Relaxed structures: 4H SiC(11-20) on Ia-3 Lu2O3(100)

2 cells of SiC(11-20) on 1 of Lu2O3(100), with [1-100] along [001]; the film is strained by +1.8% and −3.8% in the plane and +0.9% along its normal. The learned potential PET-MAD placed the film on the substrate, for up to three pairs of terminations. DFT then relaxed up to 6 Å on each side of the interface, with the rest of the substrate held and the rest of the film rigid, and the same atoms of each slab alone.

The strained slab of 4H SiC(11-20) alone (96 C and 96 Si atoms), relaxed in r2SCAN+rVV10:
192
Lattice="10.2395 0 0 0 10.2395 0 0 0 30.24" pbc="T T F"
C 4.817 3.359 6.542
C 9.937 3.359 6.542
C 4.817 8.479 6.542
C 9.937 8.478 6.543
C 3.088 0.829 6.629
C 8.208 0.829 6.629
C 1.426 5.948 6.629
C 6.546 5.948 6.629
Si 3.253 2.571 6.817
Si 8.373 2.571 6.817
Si 4.997 5.108 6.783
Si 10.116 5.108 6.783
Si 1.261 7.691 6.818
Si 6.38 7.691 6.818
Si 4.638 10.228 6.783
Si 9.757 10.228 6.783
Si 2.235 0.126 8.11
Si 7.355 0.126 8.11
C 0.515 0.776 8.124
C 5.634 0.776 8.124
Si 0.514 2.68 8.074
Si 5.634 2.68 8.074
C 2.236 3.349 8.138
C 7.356 3.349 8.138
Si 2.279 5.246 8.11
Si 7.399 5.246 8.11
C 4 5.896 8.124
C 9.119 5.896 8.124
Si 4 7.8 8.075
Si 9.12 7.8 8.075
C 2.278 8.469 8.139
C 7.398 8.468 8.139
Si 4.793 0.106 9.702
Si 9.913 0.106 9.702
C 3.06 0.76 9.697
C 8.179 0.76 9.697
Si 3.083 2.67 9.706
Si 8.203 2.67 9.706
C 4.818 3.321 9.682
C 9.938 3.322 9.682
Si 4.84 5.226 9.703
Si 9.96 5.226 9.703
C 1.454 5.879 9.697
C 6.574 5.88 9.697
Si 1.431 7.789 9.706
Si 6.55 7.79 9.706
C 4.815 8.441 9.682
C 9.935 8.441 9.682
Si 2.243 0.113 11.245
Si 7.362 0.113 11.245
C 0.51 0.762 11.242
C 5.63 0.763 11.242
Si 0.521 2.674 11.237
Si 5.641 2.674 11.237
C 2.252 3.329 11.247
C 7.372 3.33 11.247
Si 2.271 5.233 11.245
Si 7.391 5.233 11.245
C 4.004 5.882 11.243
C 9.123 5.882 11.243
Si 3.992 7.793 11.238
Si 9.112 7.793 11.238
C 2.261 8.449 11.248
C 7.381 8.449 11.248
Si 4.804 0.111 12.794
Si 9.924 0.111 12.794
C 3.072 0.762 12.794
C 8.192 0.762 12.794
Si 3.085 2.671 12.793
Si 8.204 2.671 12.793
C 4.816 3.329 12.794
C 9.936 3.329 12.794
Si 4.831 5.23 12.794
Si 9.95 5.23 12.794
C 1.443 5.881 12.795
C 6.563 5.881 12.795
Si 1.428 7.79 12.795
Si 6.548 7.79 12.795
C 4.816 8.449 12.794
C 9.936 8.449 12.794
Si 2.244 0.111 14.345
Si 7.364 0.111 14.345
C 0.512 0.762 14.344
C 5.632 0.762 14.344
Si 0.525 2.671 14.343
Si 5.645 2.671 14.343
C 2.256 3.329 14.344
C 7.376 3.329 14.344
Si 2.271 5.23 14.345
Si 7.391 5.23 14.345
C 4.003 5.881 14.345
C 9.123 5.881 14.345
Si 3.988 7.79 14.345
Si 9.108 7.79 14.345
C 2.256 8.449 14.345
C 7.376 8.449 14.345
Si 4.804 0.111 15.895
Si 9.924 0.111 15.895
C 3.072 0.762 15.895
C 8.192 0.762 15.895
Si 3.085 2.671 15.894
Si 8.204 2.671 15.894
C 4.816 3.329 15.894
C 9.936 3.329 15.894
Si 4.831 5.23 15.895
Si 9.95 5.23 15.895
C 1.443 5.881 15.896
C 6.563 5.881 15.896
Si 1.428 7.79 15.895
Si 6.548 7.79 15.895
C 4.816 8.449 15.895
C 9.936 8.449 15.895
Si 2.244 0.111 17.445
Si 7.364 0.111 17.445
C 0.512 0.762 17.445
C 5.632 0.762 17.445
Si 0.525 2.671 17.444
Si 5.645 2.671 17.444
C 2.256 3.329 17.445
C 7.376 3.329 17.445
Si 2.271 5.23 17.445
Si 7.391 5.23 17.445
C 4.003 5.881 17.446
C 9.123 5.881 17.446
Si 3.988 7.79 17.446
Si 9.108 7.79 17.446
C 2.256 8.449 17.445
C 7.376 8.449 17.445
Si 4.799 0.112 18.992
Si 9.919 0.112 18.992
C 3.067 0.764 18.994
C 8.186 0.764 18.994
Si 3.079 2.671 18.998
Si 8.199 2.671 18.998
C 4.812 3.33 18.99
C 9.931 3.33 18.99
Si 4.835 5.23 18.992
Si 9.954 5.23 18.992
C 1.446 5.884 18.993
C 6.566 5.884 18.993
Si 1.433 7.791 18.998
Si 6.553 7.791 18.998
C 4.82 8.452 18.99
C 9.94 8.452 18.99
Si 2.23 0.108 20.528
Si 7.349 0.108 20.528
C 0.495 0.759 20.543
C 5.614 0.759 20.543
Si 0.518 2.667 20.526
Si 5.638 2.667 20.526
Si 2.281 5.228 20.528
Si 7.401 5.228 20.528
C 4.016 5.88 20.543
C 9.136 5.88 20.543
Si 3.994 7.787 20.524
Si 9.114 7.787 20.524
C 2.254 3.326 20.554
C 7.373 3.326 20.554
C 2.258 8.445 20.555
C 7.378 8.445 20.555
Si 4.784 0.118 22.127
Si 9.904 0.118 22.127
C 3.069 0.775 22.104
C 8.189 0.775 22.104
Si 3.069 2.675 22.148
Si 8.189 2.675 22.148
C 4.787 3.345 22.103
C 9.907 3.345 22.103
Si 4.847 5.238 22.126
Si 9.967 5.238 22.126
C 1.442 5.894 22.104
C 6.562 5.894 22.104
Si 1.44 7.792 22.147
Si 6.56 7.792 22.147
C 4.843 8.464 22.101
C 9.962 8.464 22.101
Si 0.693 2.555 23.411
Si 5.813 2.555 23.411
Si 2.45 5.091 23.429
Si 7.569 5.091 23.429
Si 3.817 7.673 23.408
Si 8.937 7.673 23.408
Si 2.061 10.211 23.428
Si 7.181 10.211 23.428
C 0.518 0.814 23.597
C 5.638 0.814 23.597
C 3.994 5.932 23.599
C 9.114 5.932 23.599
C 2.237 3.356 23.673
C 7.357 3.356 23.673
C 2.275 8.476 23.671
C 7.395 8.476 23.671

The interface (96 C, 64 Lu, 96 O and 96 Si atoms), relaxed in r2SCAN+rVV10:
352
Lattice="10.2395 0 0 0 10.2395 0 0 0 56" pbc="T T F"
O 8.641 6.395 7.564
Lu 4.771 7.437 8.769
Lu 9.754 7.615 8.771
Lu 7.916 5.096 9.02
Lu 2.535 0.127 9.106
O 1.357 8.552 9.501
O 3.85 1.578 9.74
O 6.37 6.756 9.72
O 9.248 3.618 9.778
O 3.634 6.191 9.828
O 4.071 9.027 9.864
O 8.786 9.011 9.854
O 6.956 0.855 9.992
O 6.459 3.995 10.208
O 1.242 1.13 10.301
O 9.104 6.34 10.336
Lu 5.287 0.431 10.994
Lu 7.758 2.461 10.953
Lu 5.215 5.334 11.182
Lu 2.547 7.615 11.168
Lu 7.63 7.798 11.208
Lu 10.178 9.929 11.173
Lu 2.668 2.428 11.265
Lu 10.121 4.731 11.319
O 4.031 3.875 12.226
O 1.131 6.339 12.174
O 6.14 9.032 12.221
O 9.194 1.216 12.258
O 6.685 6.244 12.541
O 1.57 9.105 12.482
O 3.576 1.097 12.557
O 6.373 1.624 12.628
O 1.256 3.55 12.552
O 8.688 4.011 12.602
O 3.877 6.683 12.644
O 8.98 8.693 12.693
Lu 7.64 0.053 13.423
Lu 2.584 5.116 13.434
Lu 4.822 2.536 13.774
Lu 9.899 2.548 13.782
Lu 0.331 7.689 13.766
Lu 5.445 7.681 13.765
Lu 7.667 5.125 14.121
Lu 2.564 10.225 14.101
O 1.23 1.562 14.907
O 6.349 3.558 14.907
O 9.01 6.682 14.907
O 3.89 8.678 14.907
O 8.678 1.11 15.027
O 3.558 4.01 15.027
O 1.562 6.229 15.027
O 6.682 9.13 15.027
O 4.01 1.23 15.359
O 9.13 3.89 15.359
O 6.229 6.349 15.359
O 1.11 9.01 15.359
Lu 0 0.339 16.357
Lu 2.56 2.56 16.357
Lu 7.68 2.56 16.357
Lu 5.12 4.78 16.357
Lu 0 5.459 16.357
Lu 2.56 7.68 16.357
Lu 7.68 7.68 16.357
Lu 5.12 9.9 16.357
O 6.229 1.23 17.355
O 1.11 3.89 17.355
O 4.01 6.349 17.355
O 9.13 9.01 17.355
O 1.562 1.11 17.687
O 6.682 4.01 17.687
O 8.678 6.229 17.687
O 3.558 9.13 17.687
O 9.01 1.562 17.807
O 3.89 3.558 17.807
O 1.23 6.682 17.807
O 6.349 8.678 17.807
Lu 7.68 0 18.577
Lu 2.56 5.12 18.577
Lu 0.339 2.56 18.917
Lu 5.459 2.56 18.917
Lu 4.78 7.68 18.917
Lu 9.9 7.68 18.917
Lu 2.56 0 19.256
Lu 7.68 5.12 19.256
O 3.89 1.562 20.027
O 9.01 3.558 20.027
O 6.349 6.682 20.027
O 1.23 8.678 20.027
O 6.682 1.11 20.147
O 1.562 4.01 20.147
O 3.558 6.229 20.147
O 8.678 9.13 20.147
O 1.11 1.23 20.479
O 6.229 3.89 20.479
O 9.13 6.349 20.479
O 4.01 9.01 20.479
Lu 5.12 0.339 21.477
Lu 2.56 2.56 21.477
Lu 7.68 2.56 21.477
Lu 0 4.78 21.477
Lu 5.12 5.459 21.477
Lu 2.56 7.68 21.477
Lu 7.68 7.68 21.477
Lu 0 9.9 21.477
O 9.13 1.23 22.475
O 4.01 3.89 22.475
O 1.11 6.349 22.475
O 6.229 9.01 22.475
O 3.558 1.11 22.807
O 8.678 4.01 22.807
O 6.682 6.229 22.807
O 1.562 9.13 22.807
O 6.349 1.562 22.927
O 1.23 3.558 22.927
O 3.89 6.682 22.927
O 9.01 8.678 22.927
Lu 7.67 0.009 23.692
Lu 2.57 5.118 23.686
Lu 4.772 2.555 24.036
Lu 9.902 2.56 24.036
Lu 0.349 7.699 24.035
Lu 5.425 7.707 24.04
Lu 7.67 5.149 24.384
Lu 2.596 10.2 24.388
O 1.251 1.545 25.118
O 6.331 3.604 25.111
O 1.567 6.248 25.192
O 3.881 8.646 25.18
O 6.668 9.147 25.246
O 8.656 1.142 25.287
O 3.538 3.978 25.278
O 9.001 6.694 25.277
O 4.076 1.218 25.6
O 9.093 3.897 25.624
O 6.219 6.385 25.594
O 1.074 9.03 25.555
Lu 7.627 2.611 26.531
Lu 0.148 5.493 26.459
Lu 7.589 7.849 26.549
Lu 0.033 0.314 26.568
Lu 2.588 2.448 26.595
Lu 5.035 4.906 26.557
Lu 2.504 7.788 26.796
Lu 4.986 9.827 26.779
O 1.172 3.893 27.449
O 8.997 9.166 27.506
O 3.766 6.21 27.553
O 6.187 1.226 27.833
O 3.346 9.339 27.826
O 1.378 1.243 27.931
O 6.559 4.045 27.864
O 1.071 6.62 27.944
O 6.413 8.725 28.033
O 8.839 1.753 28.15
O 3.764 3.46 28.185
Lu 2.38 5.175 28.708
Lu 7.702 10.189 28.694
Lu 0.289 2.608 28.914
Lu 5.482 2.799 28.964
O 0.599 4.468 29.987
C 8.408 0.028 31.193
Si 0.013 5.292 31.225
C 3.311 5.295 31.202
C 3.272 0.072 31.284
C 0.734 1.78 31.306
C 5.862 3.509 31.309
C 8.406 5.276 31.279
C 0.761 6.943 31.423
C 5.89 8.592 31.392
Si 10.183 0.199 31.496
Si 2.495 1.629 31.521
Si 7.637 3.73 31.526
Si 5.056 5.111 31.495
Si 2.496 6.874 31.531
Si 5.015 10.117 31.499
Si 7.63 8.684 31.566
C 5.82 0.922 32.807
Si 7.72 0.907 32.769
Si 5.16 2.647 32.819
C 8.39 2.632 32.809
Si 0.056 2.699 32.807
C 3.265 2.696 32.813
C 0.691 4.417 32.824
Si 2.578 4.429 32.76
Si 7.748 6.029 32.81
Si 2.604 9.521 32.823
C 5.835 6.038 32.869
C 8.41 7.748 32.908
Si 0.068 7.775 32.856
C 3.287 7.814 32.899
Si 5.171 7.753 32.864
C 0.699 9.512 32.876
Si 0.034 0.132 34.425
C 3.252 0.114 34.405
Si 5.154 0.083 34.417
C 8.367 0.108 34.38
Si 2.595 1.848 34.412
C 0.686 1.864 34.398
C 5.808 3.463 34.398
Si 7.724 3.486 34.41
Si 0.051 5.229 34.39
C 3.251 5.221 34.38
Si 5.15 5.197 34.424
C 8.38 5.214 34.408
C 0.692 6.97 34.441
Si 2.592 6.954 34.434
C 5.812 8.592 34.429
Si 7.719 8.607 34.438
Si 7.721 0.931 35.948
Si 2.595 4.404 35.948
C 5.812 0.921 35.955
Si 0.044 2.686 35.956
C 3.257 2.674 35.957
Si 5.16 2.652 35.958
C 8.377 2.659 35.957
C 0.69 4.414 35.962
C 5.812 6.036 35.961
Si 7.727 6.044 35.953
Si 0.04 7.796 35.968
C 3.258 7.792 35.971
Si 5.158 7.769 35.971
C 8.376 7.781 35.974
C 0.688 9.534 35.964
Si 2.601 9.524 35.959
Si 0.037 0.122 37.512
C 3.255 0.107 37.513
Si 5.157 0.095 37.513
C 8.375 0.107 37.512
Si 2.597 1.839 37.513
C 0.688 1.854 37.513
C 5.808 3.483 37.512
Si 7.717 3.496 37.511
Si 0.037 5.242 37.512
C 3.255 5.227 37.513
Si 5.157 5.215 37.513
C 8.375 5.227 37.512
C 0.688 6.974 37.513
Si 2.597 6.959 37.513
C 5.808 8.603 37.512
Si 7.717 8.616 37.511
C 5.808 0.923 39.063
Si 7.717 0.936 39.062
Si 0.037 2.682 39.063
C 3.255 2.667 39.063
Si 5.157 2.655 39.063
C 8.375 2.667 39.062
C 0.688 4.414 39.063
Si 2.597 4.399 39.063
C 5.808 6.043 39.063
Si 7.717 6.056 39.062
Si 0.037 7.802 39.063
C 3.255 7.787 39.063
Si 5.157 7.775 39.063
C 8.375 7.787 39.062
C 0.688 9.534 39.063
Si 2.597 9.519 39.063
Si 0.037 0.122 40.613
C 3.255 0.107 40.613
Si 5.157 0.095 40.613
C 8.375 0.107 40.613
Si 2.597 1.839 40.614
C 0.688 1.854 40.614
C 5.808 3.483 40.613
Si 7.717 3.496 40.612
Si 0.037 5.242 40.613
C 3.255 5.227 40.613
Si 5.157 5.215 40.613
C 8.375 5.227 40.613
C 0.688 6.974 40.614
Si 2.597 6.959 40.614
C 5.808 8.603 40.613
Si 7.717 8.616 40.612
C 5.808 0.923 42.163
Si 7.717 0.936 42.162
Si 0.037 2.682 42.164
C 3.255 2.667 42.164
Si 5.157 2.655 42.164
C 8.375 2.667 42.163
C 0.688 4.414 42.164
Si 2.597 4.399 42.164
C 5.808 6.043 42.163
Si 7.717 6.056 42.162
Si 0.037 7.802 42.164
C 3.255 7.787 42.164
Si 5.157 7.775 42.164
C 8.375 7.787 42.163
C 0.688 9.534 42.164
Si 2.597 9.519 42.164
Si 0.037 0.126 43.711
C 3.259 0.112 43.709
Si 5.158 0.091 43.71
C 8.376 0.103 43.709
Si 2.598 1.844 43.717
C 0.691 1.858 43.711
C 5.81 3.478 43.712
Si 7.718 3.49 43.716
Si 0.037 5.246 43.711
C 3.259 5.231 43.709
Si 5.158 5.21 43.71
C 8.376 5.223 43.709
C 0.691 6.977 43.711
Si 2.598 6.964 43.717
C 5.81 8.598 43.712
Si 7.718 8.61 43.716
Si 7.714 0.929 45.244
Si 5.154 2.641 45.246
Si 0.035 2.692 45.246
Si 2.594 4.405 45.242
Si 7.714 6.049 45.244
Si 0.035 7.812 45.246
Si 5.154 7.76 45.246
Si 2.594 9.525 45.242
C 5.806 0.906 45.261
C 3.252 2.669 45.273
C 8.372 2.665 45.272
C 0.687 4.427 45.261
C 5.806 6.026 45.261
C 3.252 7.789 45.273
C 8.372 7.785 45.272
C 0.687 9.547 45.261
Si 0.045 0.139 46.844
C 3.271 0.134 46.819
Si 5.164 0.075 46.845
C 8.391 0.079 46.821
C 0.701 1.853 46.822
C 5.822 3.48 46.822
Si 5.164 5.195 46.845
C 8.391 5.199 46.821
Si 0.045 5.258 46.844
C 3.271 5.254 46.819
C 0.701 6.973 46.822
C 5.822 8.6 46.822
Si 2.599 1.851 46.866
Si 7.721 3.481 46.867
Si 2.599 6.971 46.866
Si 7.721 8.6 46.867
Si 7.601 1.104 48.129
Si 5.018 2.472 48.147
Si 10.138 2.861 48.147
Si 2.48 4.228 48.126
Si 7.601 6.224 48.129
Si 5.018 7.592 48.147
Si 10.138 7.981 48.147
Si 2.48 9.348 48.126
C 5.86 0.93 48.315
C 0.739 4.405 48.317
C 5.86 6.049 48.315
C 0.739 9.525 48.317
C 8.403 2.649 48.391
C 3.283 2.686 48.389
C 3.283 7.806 48.389
C 8.403 7.768 48.391
